Relaxed crystal structures

CaCuMg14O16 (Pmmm), relaxed in r2SCAN+U+rVV10:
{"group": "Pmmm", "cell": {"a": 4.263, "b": 8.398, "c": 8.549}, "sites": [["Ca", "1a", 0, 0, 0], ["Cu", "1e", 0, 0.5, 0], ["Mg", "1c", 0, 0, 0.5], ["Mg", "1g", 0, 0.5, 0.5], ["Mg", "2o", 0.5, 0.2576, 0], ["Mg", "2p", 0.5, 0.251, 0.5], ["Mg", "2s", 0.5, 0, 0.2561], ["Mg", "2t", 0.5, 0.5, 0.251], ["Mg", "4u", 0, 0.255, 0.2549], ["O", "1b", 0.5, 0, 0], ["O", "1d", 0.5, 0, 0.5], ["O", "1f", 0.5, 0.5, 0], ["O", "1h", 0.5, 0.5, 0.5], ["O", "2m", 0, 0.2678, 0], ["O", "2n", 0, 0.2503, 0.5], ["O", "2q", 0, 0, 0.2625], ["O", "2r", 0, 0.5, 0.262], ["O", "4v", 0.5, 0.25, 0.249]]}

CuMg2O3 (P4/nmm), relaxed in r2SCAN+U+rVV10:
{"group": "P4/nmm", "origin": 2, "cell": {"a": 2.901, "c": 13.274}, "sites": [["Cu", "2c", 0.25, 0.25, 0.0898], ["O", "2c", 0.25, 0.25, 0.26], ["Mg", "2c", 0.25, 0.25, 0.42], ["O", "2c", 0.25, 0.25, 0.5803], ["Mg", "2c", 0.25, 0.25, 0.7415], ["O", "2c", 0.25, 0.25, 0.908]]}

CuMg2O3 (P21/c), relaxed in r2SCAN+U+rVV10:
{"group": "P2_1/c", "cell": {"a": 12.347, "b": 3.019, "c": 6.018, "beta": 89.68}, "sites": [["Cu", "4e", 0.0805, 0.2554, 0.3779], ["Mg", "4e", 0.2457, 0.7466, 0.6277], ["Mg", "4e", 0.4161, 0.2498, 0.376], ["O", "4e", 0.0815, 0.6561, 0.6298], ["O", "4e", 0.2482, 0.2485, 0.378], ["O", "4e", 0.4156, 0.75, 0.126]]}

CuO (I4/mmm), relaxed in r2SCAN+U+rVV10:
{"group": "I4/mmm", "cell": {"a": 2.776, "c": 5.152}, "sites": [["Cu", "2a", 0, 0, 0], ["O", "2b", 0, 0, 0.5]]}

CaCu4O5 (Pmmn), relaxed in r2SCAN+U+rVV10:
{"group": "Pmmn", "origin": 2, "cell": {"a": 16.589, "b": 3.949, "c": 3.286}, "sites": [["Ca", "2a", 0.25, 0.25, 0.9255], ["Cu", "4f", 0.0474, 0.25, 0.8261], ["Cu", "4f", 0.1405, 0.75, 0.445], ["O", "4f", 0.0497, 0.75, 0.8363], ["O", "4f", 0.1405, 0.25, 0.4741], ["O", "2b", 0.25, 0.75, 0.2541]]}

CaCu2O3 (Pmmn), relaxed in r2SCAN+U+rVV10:
{"group": "Pmmn", "origin": 2, "cell": {"a": 10.058, "b": 4.061, "c": 3.439}, "sites": [["Ca", "2a", 0.25, 0.25, 0.3441], ["Cu", "4f", 0.0818, 0.75, 0.8441], ["O", "4f", 0.0805, 0.25, 0.8705], ["O", "2b", 0.25, 0.75, 0.6005]]}

Cu7O8 (C2/m), relaxed in r2SCAN+U+rVV10:
{"group": "C2/m", "cell": {"a": 22.384, "b": 2.807, "c": 5.13, "beta": 101.24}, "sites": [["Cu", "2a", 0, 0, 0], ["Cu", "4i", 0.1329, 0, 0.0773], ["Cu", "4i", 0.3049, 0, 0.377], ["Cu", "4i", 0.4339, 0, 0.4623], ["O", "4i", 0.0623, 0, 0.7885], ["O", "4i", 0.0695, 0, 0.2865], ["O", "4i", 0.1915, 0, 0.8538], ["O", "4i", 0.1966, 0, 0.3841]]}

Cu2Mg13O16 (C2/m), relaxed in r2SCAN+U+rVV10:
{"group": "C2/m", "cell": {"a": 9.831, "b": 2.909, "c": 20.926, "beta": 98.01}, "sites": [["Mg", "2a", 0, 0, 0], ["Mg", "4i", 0.7458, 0, 0.0614], ["Mg", "4i", 0.492, 0, 0.1228], ["Mg", "4i", 0.2373, 0, 0.184], ["Mg", "4i", 0.9834, 0, 0.2457], ["Mg", "4i", 0.7303, 0, 0.3061], ["Mg", "4i", 0.4971, 0, 0.3727], ["Cu", "4i", 0.2569, 0, 0.4342], ["O", "4i", 0.3729, 0, 0.0309], ["O", "4i", 0.1188, 0, 0.0918], ["O", "4i", 0.8646, 0, 0.1538], ["O", "4i", 0.6109, 0, 0.214], ["O", "4i", 0.3576, 0, 0.2782], ["O", "4i", 0.1018, 0, 0.3341], ["O", "4i", 0.8552, 0, 0.4009], ["O", "4i", 0.6492, 0, 0.4554]]}

Cu2Mg13O16 (C2/m), relaxed in r2SCANh:
{"group": "C2/m", "cell": {"a": 9.843, "b": 2.947, "c": 20.325, "beta": 99.96}, "sites": [["Mg", "2a", 0, 0, 0], ["Mg", "4i", 0.75, 0, 0.0632], ["Mg", "4i", 0.4999, 0, 0.1265], ["Mg", "4i", 0.2503, 0, 0.1895], ["Mg", "4i", 0.999, 0, 0.2533], ["Mg", "4i", 0.7504, 0, 0.315], ["Mg", "4i", 0.5028, 0, 0.3847], ["Cu", "4i", 0.2604, 0, 0.4404], ["O", "4i", 0.375, 0, 0.0316], ["O", "4i", 0.125, 0, 0.0949], ["O", "4i", 0.875, 0, 0.1579], ["O", "4i", 0.625, 0, 0.2215], ["O", "4i", 0.3762, 0, 0.2842], ["O", "4i", 0.1271, 0, 0.349], ["O", "4i", 0.8702, 0, 0.4062], ["O", "4i", 0.6506, 0, 0.4671]]}

CaCu6O8 (C2/m), relaxed in r2SCAN+U+rVV10:
{"group": "C2/m", "cell": {"a": 7.72, "b": 7.592, "c": 6.11, "beta": 109.52}, "sites": [["Ca", "2a", 0, 0, 0], ["Cu", "4i", 0.5576, 0, 0.2476], ["Cu", "8j", 0.3239, 0.2526, 0.3043], ["O", "4i", 0.3279, 0, 0.2719], ["O", "4i", 0.7931, 0, 0.2436], ["O", "8j", 0.0636, 0.2587, 0.2668]]}

Cu14MgO16 (P-1), relaxed in r2SCAN+U+rVV10:
{"group": "P-1", "cell": {"a": 2.844, "b": 5.112, "c": 22.118, "alpha": 82.64, "beta": 95.34, "gamma": 99.85}, "sites": [["Mg", "1a", 0, 0, 0], ["Cu", "2i", 0.8195, 0.4833, 0.0633], ["Cu", "2i", 0.4773, 0.9365, 0.1251], ["Cu", "2i", 0.1298, 0.3808, 0.1892], ["Cu", "2i", 0.7803, 0.8279, 0.253], ["Cu", "2i", 0.4293, 0.2769, 0.3182], ["Cu", "2i", 0.1, 0.7288, 0.3814], ["Cu", "2i", 0.7553, 0.1828, 0.4435], ["O", "2i", 0.4184, 0.7581, 0.0506], ["O", "2i", 0.2336, 0.2247, 0.0714], ["O", "2i", 0.699, 0.6432, 0.1801], ["O", "2i", 0.56, 0.1192, 0.198], ["O", "2i", -0.001, 0.5396, 0.3094], ["O", "2i", 0.8593, 1.0131, 0.3252], ["O", "2i", 0.3122, 0.4231, 0.4319], ["O", "2i", 0.186, 0.937, 0.4485]]}

Cu14MgO16 (P-1), relaxed in r2SCAN+U+rVV10:
{"group": "P-1", "cell": {"a": 5.848, "b": 5.715, "c": 10.129, "alpha": 99.43, "beta": 98.24, "gamma": 69.91}, "sites": [["Mg", "1h", 0.5, 0.5, 0.5], ["Cu", "1b", 0, 0, 0.5], ["Cu", "1c", 0, 0.5, 0], ["Cu", "1d", 0.5, 0, 0], ["Cu", "1e", 0.5, 0.5, 0], ["Cu", "1f", 0.5, 0, 0.5], ["Cu", "1g", 0, 0.5, 0.5], ["Cu", "2i", 0.2431, 0.2658, 0.2478], ["Cu", "2i", 0.7436, 0.2754, 0.2485], ["Cu", "2i", 0.2333, 0.7705, 0.2438], ["Cu", "2i", 0.7275, 0.7851, 0.2536], ["O", "2i", 0.2883, 0.4678, 0.1248], ["O", "2i", 0.7862, 0.478, 0.1264], ["O", "2i", 0.3263, 0.9631, 0.132], ["O", "2i", 0.7698, 0.9746, 0.1273], ["O", "2i", 0.2984, 0.4227, 0.6206], ["O", "2i", 0.8113, 0.4321, 0.6282], ["O", "2i", 0.3108, 0.8993, 0.6115], ["O", "2i", 0.8004, 0.9373, 0.625]]}

Cu14MgO16 (P1), relaxed in r2SCAN+U+rVV10:
{"group": "P1", "cell": {"a": 2.836, "b": 5.114, "c": 22.219, "alpha": 82.88, "beta": 95.47, "gamma": 99.88}, "sites": [["Cu", "1a", 0, 0, 0], ["Cu", "1a", 0.6581, 0.4448, 0.0638], ["Cu", "1a", 0.3425, 0.5546, 0.9363], ["Cu", "1a", 0.3163, 0.889, 0.1274], ["Cu", "1a", 0.6857, 0.1088, 0.8725], ["Cu", "1a", -0.0242, 0.3325, 0.1912], ["Cu", "1a", 1.0297, 0.6623, 0.8087], ["Cu", "1a", 0.6333, 0.7729, 0.2549], ["Cu", "1a", 0.3775, 0.2146, 0.7449], ["Cu", "1a", 0.2999, 0.2246, 0.3163], ["Cu", "1a", 0.7257, 0.7645, 0.6802], ["Mg", "1a", 0.1155, 0.7074, 0.3804], ["Cu", "1a", 1.0621, 0.3109, 0.6161], ["Cu", "1a", 0.9362, 0.1993, 0.4413], ["Cu", "1a", 0.4207, 0.8509, 0.5545], ["O", "1a", 0.2256, 0.7082, 0.0542], ["O", "1a", 0.7744, 0.2914, 0.9453], ["O", "1a", 0.0902, 0.1815, 0.0729], ["O", "1a", 0.9106, 0.8179, 0.9271], ["O", "1a", 0.5434, 0.596, 0.1807], ["O", "1a", 0.4611, 0.3991, 0.8174], ["O", "1a", 0.4079, 0.0687, 0.2006], ["O", "1a", 0.5984, 0.925, 0.8001], ["O", "1a", 0.886, 0.4852, 0.3061], ["O", "1a", 0.1558, 0.5005, 0.6882], ["O", "1a", 0.6984, -0.0524, 0.3292], ["O", "1a", 0.2953, 1.029, 0.6732], ["O", "1a", 0.5109, 0.4436, 0.425], ["O", "1a", 0.8604, 0.6093, 0.5633], ["O", "1a", 0.3556, 0.9572, 0.4467], ["O", "1a", 0.9903, 0.0965, 0.5503]]}
